Relaxed crystal structures

RbNa2NbO4 (I-42m), relaxed in r2SCAN:
{"group": "I-42m", "cell": {"a": 5.923, "c": 7.642}, "sites": [["Rb", "2a", 0, 0, 0], ["Na", "4d", 0, 0.5, 0.25], ["Nb", "2b", 0, 0, 0.5], ["O", "8i", 0.1814, 0.1814, 0.3603]]}

RbNa2NbO4 (P21/m), relaxed in r2SCAN:
{"group": "P2_1/m", "cell": {"a": 6.081, "b": 6.098, "c": 7.427, "beta": 84.48}, "sites": [["Rb", "2e", 0.7249, 0.25, 0.4804], ["Na", "2e", 0.7041, 0.25, -0.01], ["Na", "2e", 0.2599, 0.25, 0.7976], ["Nb", "2e", 0.2723, 0.25, 0.2542], ["O", "2e", 0.1787, 0.25, 0.4992], ["O", "2e", 1.0429, 0.25, 0.1067], ["O", "4f", 0.4539, 0.0087, 0.2061]]}

Rb2BaNb2O7 (C2/m), relaxed in r2SCAN:
{"group": "C2/m", "cell": {"a": 5.737, "b": 5.732, "c": 11.656, "beta": 104.03}, "sites": [["Rb", "4i", 0.1939, 0, 0.3838], ["Ba", "2a", 0, 0, 0], ["Nb", "4i", 0.3934, 0, 0.8094], ["O", "2b", 0, 0.5, 0], ["O", "4i", 0.3278, 0, 0.6472], ["O", "8j", 0.1669, 0.2496, 0.823]]}

Rb2SrNb2O7 (I4/mmm), relaxed in r2SCAN:
{"group": "I4/mmm", "cell": {"a": 4.012, "c": 22.488}, "sites": [["Rb", "4e", 0, 0, 0.1917], ["Sr", "2a", 0, 0, 0], ["Nb", "4e", 0, 0, 0.407], ["O", "2b", 0, 0, 0.5], ["O", "4e", 0, 0, 0.3249], ["O", "8g", 0, 0.5, 0.0847]]}

Rb2SrNb2O7 (Fmm2), relaxed in r2SCAN:
{"group": "Fmm2", "cell": {"a": 22.412, "b": 5.69, "c": 5.698}, "sites": [["Rb", "8d", 0.1917, 0, 0.002], ["Sr", "4a", 0, 0, 0.0122], ["Nb", "8d", 0.407, 0, 0.0122], ["O", "4a", 0, 0, 0.486], ["O", "8d", 0.3248, 0, 0.9941], ["O", "16e", 0.0847, 0.25, 0.2433]]}
